Relaxed surfaces of MoHg3Cd8Te12 (P1)

Miller indices refer to the conventional cell with roughly a = 10.3 Å, b = 8.0 Å, c = 10.3 Å, alpha = 82.6°, beta = 84.2°, gamma = 82.6°. A slab's termination, or an adsorbate's site, needn't be the most stable one. Unless it was free, the lattice is the bulk crystal's, which may come from another functional.

A (101) slab (32 Cd, 12 Hg, 4 Mo and 48 Te atoms), relaxed in r2SCAN+rVV10 with the first 48 atoms held:
96
Lattice="7.8913 0 0 -0.0787 27.9882 0 0 0 26.9167" pbc="T T F"
Cd 5.614 5.923 11.143
Hg 1.653 8.188 11.117
Cd 5.645 10.473 11.143
Cd 5.575 19.917 11.143
Hg 1.613 22.182 11.117
Cd 5.605 24.467 11.143
Mo 5.652 1.219 11.171
Cd 1.672 3.538 11.181
Cd 1.644 12.863 11.184
Mo 5.613 15.213 11.171
Cd 1.633 17.532 11.181
Cd 1.605 26.857 11.184
Te 4.392 12.872 11.943
Te 4.352 26.866 11.943
Te 4.384 3.54 12.01
Te 4.345 17.534 12.01
Te 0.367 1.195 12.133
Te 0.371 5.873 12.111
Te 4.301 8.206 12.101
Te 0.385 10.513 12.139
Te 0.327 15.189 12.133
Te 0.331 19.868 12.111
Te 4.262 22.2 12.101
Te 0.346 24.507 12.139
Cd 4.423 3.571 14.844
Hg 4.406 12.87 14.778
Cd 4.383 17.565 14.844
Hg 4.367 26.864 14.778
Cd 0.519 1.207 14.943
Hg 0.381 5.928 14.948
Cd 4.268 8.206 14.905
Cd 0.48 15.202 14.943
Hg 0.341 19.922 14.948
Cd 4.228 22.2 14.905
Cd 0.398 10.494 14.971
Cd 0.358 24.488 14.971
Te 3.19 1.213 15.793
Te 7.07 3.522 15.826
Te 3.083 10.579 15.841
Te 7.048 12.877 15.822
Te 3.151 15.207 15.793
Te 7.031 17.516 15.826
Te 3.044 24.573 15.841
Te 7.009 26.871 15.822
Te 3.077 5.848 15.85
Te 6.908 8.204 15.942
Te 3.037 19.842 15.85
Te 6.868 22.198 15.942
Hg 2.85 5.895 5.49
Hg 2.811 19.889 5.49
Hg 6.655 13.15 5.809
Hg 6.616 27.144 5.809
Te 5.351 5.858 8.332
Te 1.789 7.935 8.317
Cd 6.917 8.165 8.276
Cd 2.969 10.443 8.306
Te 5.727 10.676 8.333
Te 5.311 19.852 8.332
Te 1.75 21.929 8.317
Cd 6.878 22.159 8.276
Cd 2.929 24.437 8.306
Te 5.688 24.67 8.333
Cd 2.828 1.085 8.41
Te 1.865 3.671 8.365
Cd 7.005 3.668 8.4
Te 1.373 12.742 8.376
Cd 2.789 15.079 8.41
Te 1.826 17.665 8.365
Cd 6.966 17.662 8.4
Te 1.334 26.736 8.376
Te 5.71 1.078 8.572
Te 5.671 15.072 8.572
Mo 6.925 8.195 18.598
Mo 6.886 22.189 18.598
Cd 7.201 3.332 18.688
Cd 2.889 5.761 18.68
Cd 2.899 10.65 18.673
Cd 7.162 13.068 18.687
Cd 7.162 17.326 18.688
Cd 2.85 19.756 18.68
Cd 2.86 24.644 18.673
Cd 7.123 27.062 18.687
Hg 3.153 1.195 18.76
Hg 3.114 15.189 18.76
Te 5.778 6.015 19.327
Te 5.771 10.368 19.348
Te 5.739 20.009 19.327
Te 5.732 24.362 19.348
Te 1.5 8.206 19.457
Te 1.461 22.2 19.457
Te 5.765 1.201 19.78
Te 1.842 3.5 19.832
Te 1.807 12.892 19.828
Te 5.726 15.195 19.78
Te 1.803 17.494 19.832
Te 1.767 26.886 19.828

A (101) slab (32 Cd, 12 Hg, 4 Mo and 48 Te atoms), relaxed in r2SCAN+rVV10 with the first 36 atoms held:
96
Lattice="7.8913 0 0 -0.0787 27.9882 0 0 0 29.4638" pbc="T T F"
Hg 1.134 12.809 13.614
Hg 1.095 26.803 13.614
Cd 1.151 3.511 13.68
Cd 0.996 8.145 13.741
Cd 1.112 17.505 13.68
Cd 0.957 22.139 13.741
Cd 5.139 1.147 13.779
Hg 5 5.867 13.784
Cd 5.017 10.433 13.807
Cd 5.1 15.141 13.779
Hg 4.961 19.861 13.784
Cd 4.978 24.427 13.807
Te 7.81 1.152 14.629
Te 7.771 15.146 14.629
Te 3.799 3.461 14.662
Te 7.696 5.787 14.686
Te 7.703 10.518 14.677
Te 3.777 12.816 14.658
Te 3.759 17.455 14.662
Te 7.657 19.781 14.686
Te 7.664 24.512 14.677
Te 3.737 26.81 14.658
Te 3.636 8.144 14.778
Te 3.597 22.138 14.778
Hg 0.037 1.16 17.441
Hg -0.003 15.154 17.441
Cd 4.028 3.445 17.467
Cd 0.028 5.836 17.507
Mo 3.997 8.185 17.494
Cd 0.017 10.504 17.505
Cd 3.959 12.89 17.466
Cd 3.989 17.439 17.467
Cd -0.011 19.83 17.507
Mo 3.957 22.18 17.494
Cd -0.023 24.498 17.505
Cd 3.92 26.884 17.466
Te 2.395 1.242 7.223
Te 2.355 15.236 7.223
Hg 6.286 8.136 8.008
Hg 6.247 22.13 8.008
Mo 2.412 1.205 9.689
Mo 2.372 15.199 9.689
Te 1.212 3.432 10.828
Cd 6.289 3.611 10.77
Cd 2.512 5.975 10.809
Cd 2.487 10.409 10.823
Cd 6.264 12.763 10.781
Te 1.187 12.953 10.758
Te 1.172 17.426 10.828
Cd 6.25 17.605 10.77
Cd 2.473 19.969 10.809
Cd 2.448 24.403 10.823
Cd 6.225 26.757 10.781
Te 1.148 26.947 10.758
Te 4.911 1.186 10.897
Te 5.249 6.132 10.929
Te 0.856 8.182 10.903
Te 4.872 15.18 10.897
Te 5.21 20.126 10.929
Te 0.816 22.176 10.903
Te 5.223 10.243 10.957
Te 5.184 24.237 10.957
Te 2.804 5.89 18.289
Te 2.728 10.463 18.279
Te 2.765 19.884 18.289
Te 2.689 24.457 18.279
Te 2.693 1.178 18.386
Te 6.66 3.488 18.44
Te 6.54 8.137 18.427
Te 2.654 15.172 18.386
Te 6.62 17.482 18.44
Te 6.5 22.131 18.427
Te 6.6 12.834 18.471
Te 6.561 26.828 18.471
Cd 1.93 1.202 21.09
Cd 1.891 15.196 21.09
Cd 7.021 4.223 21.158
Cd 2.701 10.424 21.177
Cd 6.982 18.217 21.158
Cd 2.662 24.418 21.177
Hg 2.73 5.978 21.282
Hg 7.013 12.031 21.277
Hg 2.691 19.972 21.282
Hg 6.974 26.026 21.277
Cd 6.561 8.119 21.43
Cd 6.522 22.113 21.43
Te 1.35 8.203 22.19
Te 1.31 22.197 22.19
Te 1.501 3.581 22.34
Te 1.52 12.777 22.309
Te 1.462 17.575 22.34
Te 1.481 26.771 22.309
Te 5.274 5.849 22.424
Te 5.217 10.382 22.396
Te 5.235 19.844 22.424
Te 5.177 24.376 22.396

A (010) slab (32 Cd, 12 Hg, 4 Mo and 48 Te atoms), relaxed in r2SCAN+rVV10 with the first 54 atoms held:
96
Lattice="10.3953 0 0 1.8823 20.6354 0 0 0 31.9299" pbc="T T F"
Te 5.072 3.071 11.404
Te 6.013 13.389 11.404
Te 1.848 6.469 11.575
Te 9.107 9.887 11.58
Te 2.79 16.787 11.575
Te 10.048 20.205 11.58
Hg 3.029 4.292 12.943
Hg 3.97 14.61 12.943
Cd 6.135 0.946 12.967
Cd 7.076 11.263 12.967
Cd 10.251 7.787 13.066
Cd 11.192 18.105 13.066
Te 0.947 2.459 13.538
Te 8.195 5.92 13.517
Te 1.889 12.776 13.538
Te 9.136 16.238 13.517
Te 5.047 9.378 13.559
Te 5.988 19.696 13.559
Hg 1.995 0.284 15.009
Cd 9.296 3.756 15.002
Cd 6.144 7.2 14.999
Hg 2.936 10.602 15.009
Cd 10.237 14.074 15.002
Cd 7.085 17.517 14.999
Te 7.236 1.85 15.405
Te 4.044 5.341 15.384
Te 8.177 12.168 15.405
Te 4.985 15.658 15.384
Te 0.887 8.736 15.494
Te 1.828 19.053 15.494
Cd 5.143 3.154 16.755
Cd 6.084 13.472 16.755
Cd 1.989 6.551 16.907
Hg 9.166 9.971 16.93
Cd 2.93 16.869 16.907
Hg 10.107 20.289 16.93
Te 3.128 1.308 17.387
Te 4.069 11.626 17.387
Te 10.316 4.698 17.475
Te 7.124 8.096 17.522
Te 11.257 15.016 17.475
Te 8.065 18.414 17.522
Cd 1.099 2.55 18.868
Mo 8.34 6.04 18.886
Cd 5.12 9.519 18.91
Cd 2.04 12.867 18.868
Mo 9.281 16.358 18.886
Cd 6.061 19.837 18.91
Te 6.298 4.225 19.113
Te 7.24 14.543 19.113
Te 9.393 0.724 19.289
Te 3.075 7.623 19.284
Te 10.334 11.041 19.289
Te 4.016 17.941 19.284
Te 2.712 4.272 7.724
Te 3.653 14.59 7.724
Cd 4.545 5.614 9.178
Cd 5.486 15.932 9.178
Te 2.557 10.297 9.435
Te 3.498 20.615 9.435
Cd 3.207 2.15 9.484
Cd 4.148 12.468 9.484
Cd 0.713 4.849 9.613
Cd 1.654 15.167 9.613
Te 8.766 3.477 9.781
Te 9.707 13.795 9.781
Te 6.324 7.448 10.011
Te 7.265 17.766 10.011
Cd 3.888 8.537 11.134
Cd 4.829 18.854 11.134
Cd 10.207 1.36 11.166
Mo 7.033 5.048 11.162
Cd 11.148 11.678 11.166
Mo 7.974 15.366 11.162
Hg 3.895 5.101 20.115
Hg 4.836 15.419 20.115
Cd 7.125 1.917 20.621
Cd 8.066 12.235 20.621
Cd 0.885 8.738 20.709
Cd 1.826 19.056 20.709
Te 8.876 7.429 21.23
Te 9.817 17.746 21.23
Cd 9.611 4.744 21.32
Cd 10.552 15.061 21.32
Te 1.926 3.65 21.41
Te 6.259 10.231 21.377
Te 2.868 13.968 21.41
Te 7.2 20.549 21.377
Hg 2.913 1.043 21.93
Hg 3.854 11.361 21.93
Te 8.001 3.205 23.056
Te 8.942 13.523 23.056
Hg 9.715 1.217 23.175
Te 2.054 9.608 23.207
Hg 10.656 11.535 23.175
Te 2.995 19.926 23.207

A (011) slab (32 Cd, 12 Hg, 4 Mo and 48 Te atoms), relaxed in r2SCAN+rVV10 with the first 44 atoms held:
96
Lattice="10.3953 0 0 -0.5714 23.9503 0 0 0 29.3524" pbc="T T F"
Cd 4.908 1.126 11.797
Cd 9.931 6.958 11.778
Cd 4.622 13.101 11.797
Cd 9.645 18.934 11.778
Te 3.845 3.759 11.969
Te 3.559 15.734 11.969
Te 8.829 9.54 12.103
Te 8.543 21.515 12.103
Hg 0.482 11.28 12.934
Hg 0.197 23.256 12.934
Mo 5.886 5.294 12.964
Mo 5.6 17.269 12.964
Te 10.116 1.916 13.208
Te 4.67 7.745 13.243
Te 9.83 13.891 13.208
Te 4.384 19.72 13.243
Hg 1.802 3.702 13.932
Hg 1.516 15.677 13.932
Hg 6.712 9.561 13.998
Hg 6.427 21.536 13.998
Te 6.01 0.248 14.245
Te 5.724 12.223 14.245
Te 0.622 6.249 14.287
Te 0.336 18.224 14.287
Cd 8.069 1.967 15.163
Cd 2.666 7.941 15.222
Cd 7.784 13.942 15.163
Cd 2.381 19.916 15.222
Te 6.968 4.578 15.42
Te 1.615 10.533 15.412
Te 6.682 16.553 15.42
Te 1.329 22.508 15.412
Cd 3.916 0.377 16.118
Cd 3.63 12.352 16.118
Cd 9.024 6.297 16.277
Cd 8.738 18.273 16.277
Te 2.817 2.933 16.476
Te 7.88 8.861 16.492
Te 2.531 14.908 16.476
Te 7.595 20.836 16.492
Cd 9.981 10.53 17.345
Cd 9.696 22.505 17.345
Cd 4.917 4.603 17.378
Cd 4.631 16.578 17.378
Te 9.77 9.995 7.732
Te 9.484 21.97 7.732
Hg 8.764 6.191 7.897
Hg 8.478 18.166 7.897
Te 0.437 2.721 8.563
Te 0.151 14.696 8.563
Cd 1.026 0.043 8.867
Cd 0.74 12.018 8.867
Te 1.356 7.098 9.628
Cd 8.077 10.864 9.644
Te 1.07 19.073 9.628
Cd 7.792 22.839 9.644
Te 6.724 1.085 9.684
Te 6.439 13.06 9.684
Cd 1.938 4.445 10.032
Cd 1.652 16.42 10.032
Cd 8.898 2.584 10.621
Cd 8.613 14.559 10.621
Te 2.55 11.354 11.001
Te 2.264 23.33 11.001
Te 7.83 5.168 11.168
Cd 2.971 8.614 11.197
Te 7.545 17.143 11.168
Cd 2.685 20.589 11.197
Te 8.992 1.11 17.689
Te 3.847 7.212 17.676
Te 8.707 13.085 17.689
Te 3.561 19.187 17.676
Cd 0.469 3.146 17.861
Cd 0.183 15.121 17.861
Cd 5.845 9.139 18.473
Cd 5.559 21.114 18.473
Te 4.612 11.666 18.744
Te 4.326 23.641 18.744
Te 9.977 5.542 18.893
Te 9.692 17.517 18.893
Hg 1.434 7.663 18.989
Hg 1.149 19.638 18.989
Mo 6.91 1.288 19.407
Mo 6.625 13.263 19.407
Te 5.634 3.598 19.926
Te 0.805 10.154 19.883
Te 5.349 15.573 19.926
Te 0.52 22.129 19.883
Hg 7.335 5.767 20.016
Hg 7.05 17.743 20.016
Cd 8.602 10.015 20.745
Cd 8.316 21.99 20.745
Te 6.592 8.18 21.051
Te 6.306 20.155 21.051
Te 7.903 0.526 21.633
Te 7.617 12.501 21.633
